Relaxed structures: P63/mmc Nb2GaC(0001) on P2/c YTaO4(001)

10 cells of Nb2GaC(0001) on 3 of YTaO4(001), with [1-100] along [010]; the film is strained by +0.3% and −2.0% in the plane and +0.8% along its normal. The learned potential PET-MAD placed the film on the substrate, for up to three pairs of terminations. DFT then relaxed up to 6 Å on each side of the interface, with the rest of the substrate held and the rest of the film rigid, and the same atoms of each slab alone.

The interface (20 C, 20 Ga, 40 Nb, 84 O, 21 Ta and 21 Y atoms), relaxed in r2SCAN+rVV10:
206
Lattice="0 5.4317 0 -15.3247 0 0 0 0 44.8" pbc="T T F"
O -15.123 2.719 6.927
O -10.015 2.719 6.927
O -4.907 2.719 6.927
O -12.018 0.319 7.098
O -6.91 0.319 7.098
O -1.802 0.319 7.098
Ta -10.916 1.507 7.975
Ta -5.808 1.507 7.975
Ta -0.699 1.507 7.975
Y -13.495 4.14 8.017
Y -8.387 4.14 8.017
Y -3.278 4.14 8.017
O -14.704 0.375 8.726
O -9.596 0.375 8.726
O -4.487 0.375 8.726
O -12.231 2.471 9.066
O -7.123 2.471 9.066
O -2.015 2.471 9.066
O -14.879 2.992 9.537
O -9.77 2.992 9.537
O -4.662 2.992 9.537
O -12.284 5.033 9.791
O -7.175 5.033 9.791
O -2.067 5.033 9.791
Y -13.68 1.291 10.617
Y -8.571 1.291 10.617
Y -3.463 1.291 10.617
Ta -11.111 3.819 10.628
Ta -6.002 3.819 10.628
Ta -0.894 3.819 10.628
O -15.076 5.043 11.435
O -9.968 5.043 11.435
O -4.86 5.043 11.435
O -12.457 3.033 11.842
O -7.348 3.033 11.842
O -2.24 3.033 11.842
O -15.19 2.419 12.053
O -10.082 2.419 12.053
O -4.973 2.419 12.053
O -12.599 0.444 12.47
O -7.491 0.444 12.47
O -2.383 0.444 12.47
Ta -11.417 1.658 13.262
Ta -6.309 1.658 13.262
Ta -1.201 1.658 13.262
Y -13.971 4.16 13.262
Y -8.863 4.16 13.262
Y -3.755 4.16 13.262
O -10.236 0.444 14.055
O -5.127 0.444 14.055
O -0.019 0.444 14.055
O -12.748 2.378 14.537
O -7.64 2.378 14.537
O -2.532 2.378 14.537
O -10.387 3.053 14.617
O -5.279 3.053 14.617
O -0.17 3.053 14.617
O -12.9 4.988 15.099
O -7.791 4.988 15.099
O -2.683 4.988 15.099
Y -14.272 1.271 15.892
Y -9.164 1.271 15.892
Y -4.056 1.271 15.892
Ta -11.718 3.774 15.892
Ta -6.61 3.774 15.892
Ta -1.502 3.774 15.892
O -10.536 4.988 16.684
O -5.428 4.988 16.684
O -0.32 4.988 16.684
O -10.687 2.378 17.246
O -5.579 2.378 17.246
O -0.471 2.378 17.246
O -13.049 3.053 17.166
O -7.941 3.053 17.166
O -2.833 3.053 17.166
O -13.2 0.444 17.728
O -8.092 0.444 17.728
O -2.984 0.444 17.728
Ta -12.019 1.658 18.521
Ta -6.91 1.658 18.521
Ta -1.802 1.658 18.521
Y -14.573 4.16 18.521
Y -9.465 4.16 18.521
Y -4.356 4.16 18.521
O -10.837 0.444 19.313
O -5.729 0.444 19.313
O -0.621 0.444 19.313
O -13.355 2.37 19.793
O -8.24 2.392 19.772
O -3.136 2.396 19.761
O -10.992 3.03 19.887
O -0.757 3.043 19.894
O -5.881 3.082 19.926
O -13.534 4.963 20.382
O -8.397 4.99 20.355
O -3.312 4.977 20.399
Y -9.81 1.288 21.146
Y -4.616 1.289 21.13
Y -14.861 1.277 21.207
Ta -12.354 3.738 21.161
Ta -7.251 3.775 21.162
Ta -2.062 3.779 21.15
O -11.138 4.976 21.85
O -0.963 5.067 21.906
O -6.236 5.145 22.109
O -8.512 2.922 22.342
O -3.437 2.99 22.331
O -13.644 2.975 22.434
O -6.103 2.426 22.533
O -11.271 2.415 22.572
O -1.041 2.518 22.607
O -8.701 0.338 22.958
O -13.806 0.388 23.032
O -3.784 0.524 23.107
Ta -7.246 1.237 23.594
Y -10.078 4.086 23.61
Y -4.833 4.078 23.68
Y -15.148 4.178 23.709
Ta -2.454 1.697 23.805
Ta -12.62 1.616 23.888
O -11.165 0.438 24.327
O -1.22 0.404 24.439
O -6.486 5.345 24.843
O -8.082 2.232 25.027
O -14.262 2.206 25.075
O -5.237 2.33 25.175
Nb -3.392 2.953 26.317
Nb -1.89 0.303 26.403
Nb -11.199 0.354 26.356
Nb -8.067 0.411 26.542
Nb -5.003 0.429 26.494
Nb -12.686 3.062 26.473
Nb -14.168 0.428 26.552
Nb -6.56 3.047 26.596
Nb -0.324 3.031 26.569
Nb -9.583 3.055 26.579
C -4.981 3.988 27.645
C -9.653 1.234 27.707
C -0.429 1.232 27.717
C -12.664 1.285 27.736
C -6.537 1.285 27.746
C -3.43 1.257 27.669
C -14.19 3.992 27.75
C -11.131 4.01 27.683
C -8.11 4.026 27.735
C -1.93 3.952 27.669
Nb -11.157 2.184 28.923
Nb -4.978 2.208 28.921
Nb -1.962 2.164 28.918
Nb -12.657 4.888 28.941
Nb -9.628 4.918 28.921
Nb -6.543 4.912 28.932
Nb -3.482 4.881 28.888
Nb -0.429 4.882 28.935
Nb -14.214 2.18 28.99
Nb -8.086 2.2 28.959
Ga -14.208 0.385 31.125
Ga -11.143 0.385 31.125
Ga -8.078 0.385 31.125
Ga -5.013 0.385 31.125
Ga -1.948 0.385 31.125
Ga -12.676 3.101 31.125
Ga -9.611 3.101 31.125
Ga -6.546 3.101 31.125
Ga -3.481 3.101 31.125
Ga -0.416 3.101 31.125
Nb -14.21 2.184 33.3
Nb -11.145 2.184 33.3
Nb -8.08 2.184 33.3
Nb -5.015 2.184 33.3
Nb -1.95 2.184 33.3
Nb -12.678 4.899 33.3
Nb -9.613 4.899 33.3
Nb -6.548 4.899 33.3
Nb -3.483 4.899 33.3
Nb -0.418 4.899 33.3
C -12.679 1.273 34.54
C -9.614 1.273 34.54
C -6.549 1.273 34.54
C -3.484 1.273 34.54
C -0.419 1.273 34.54
C -14.211 3.989 34.54
C -11.146 3.989 34.54
C -8.081 3.989 34.54
C -5.016 3.989 34.54
C -1.951 3.989 34.54
Nb -14.21 0.363 35.774
Nb -11.145 0.363 35.774
Nb -8.08 0.363 35.774
Nb -5.015 0.363 35.774
Nb -1.95 0.363 35.774
Nb -12.677 3.079 35.774
Nb -9.612 3.079 35.774
Nb -6.548 3.079 35.774
Nb -3.483 3.079 35.774
Nb -0.418 3.079 35.774
Ga -14.205 2.168 37.89
Ga -11.14 2.168 37.89
Ga -8.075 2.168 37.89
Ga -5.01 2.168 37.89
Ga -1.945 2.168 37.89
Ga -12.672 4.884 37.89
Ga -9.607 4.884 37.89
Ga -6.543 4.884 37.89
Ga -3.478 4.884 37.89
Ga -0.413 4.884 37.89

The strained slab of P63/mmc Nb2GaC(0001) alone (20 C, 20 Ga and 40 Nb atoms), relaxed in r2SCAN+rVV10:
80
Lattice="0 5.4317 0 -15.3247 0 0 0 0 25.6" pbc="T T F"
Nb -14.222 0.391 7.097
Nb -11.157 0.391 7.097
Nb -8.092 0.391 7.097
Nb -5.027 0.391 7.097
Nb -1.962 0.391 7.097
Nb -12.689 3.107 7.097
Nb -9.624 3.107 7.097
Nb -6.559 3.107 7.097
Nb -3.494 3.107 7.097
Nb -0.429 3.107 7.097
C -12.689 1.3 8.261
C -9.624 1.3 8.261
C -6.559 1.3 8.261
C -3.494 1.3 8.261
C -0.429 1.3 8.261
C -14.222 4.016 8.261
C -11.157 4.016 8.261
C -8.092 4.016 8.261
C -5.027 4.016 8.261
C -1.962 4.016 8.261
Nb -14.222 2.208 9.517
Nb -11.157 2.208 9.517
Nb -8.092 2.208 9.517
Nb -5.027 2.208 9.517
Nb -1.962 2.208 9.517
Nb -12.689 4.924 9.517
Nb -9.624 4.924 9.517
Nb -6.559 4.924 9.517
Nb -3.495 4.924 9.517
Nb -0.43 4.924 9.517
Ga -14.222 0.414 11.706
Ga -11.157 0.414 11.706
Ga -8.092 0.414 11.706
Ga -5.027 0.414 11.706
Ga -1.962 0.414 11.706
Ga -12.689 3.13 11.706
Ga -9.624 3.13 11.706
Ga -6.56 3.13 11.706
Ga -3.495 3.13 11.706
Ga -0.43 3.13 11.706
Nb -14.224 2.213 13.882
Nb -11.159 2.213 13.882
Nb -8.094 2.213 13.882
Nb -5.029 2.213 13.882
Nb -1.964 2.213 13.882
Nb -12.691 4.929 13.882
Nb -9.627 4.929 13.882
Nb -6.562 4.929 13.882
Nb -3.497 4.929 13.882
Nb -0.432 4.929 13.882
C -12.692 1.302 15.122
C -9.627 1.302 15.122
C -6.562 1.302 15.122
C -3.498 1.302 15.122
C -0.433 1.302 15.122
C -14.225 4.018 15.122
C -11.16 4.018 15.122
C -8.095 4.018 15.122
C -5.03 4.018 15.122
C -1.965 4.018 15.122
Nb -14.224 0.392 16.356
Nb -11.159 0.392 16.356
Nb -8.094 0.392 16.356
Nb -5.029 0.392 16.356
Nb -1.964 0.392 16.356
Nb -12.691 3.108 16.356
Nb -9.626 3.108 16.356
Nb -6.561 3.108 16.356
Nb -3.496 3.108 16.356
Nb -0.431 3.108 16.356
Ga -14.219 2.198 18.472
Ga -11.154 2.198 18.472
Ga -8.089 2.198 18.472
Ga -5.024 2.198 18.472
Ga -1.959 2.198 18.472
Ga -12.686 4.914 18.472
Ga -9.621 4.914 18.472
Ga -6.556 4.914 18.472
Ga -3.491 4.914 18.472
Ga -0.426 4.914 18.472
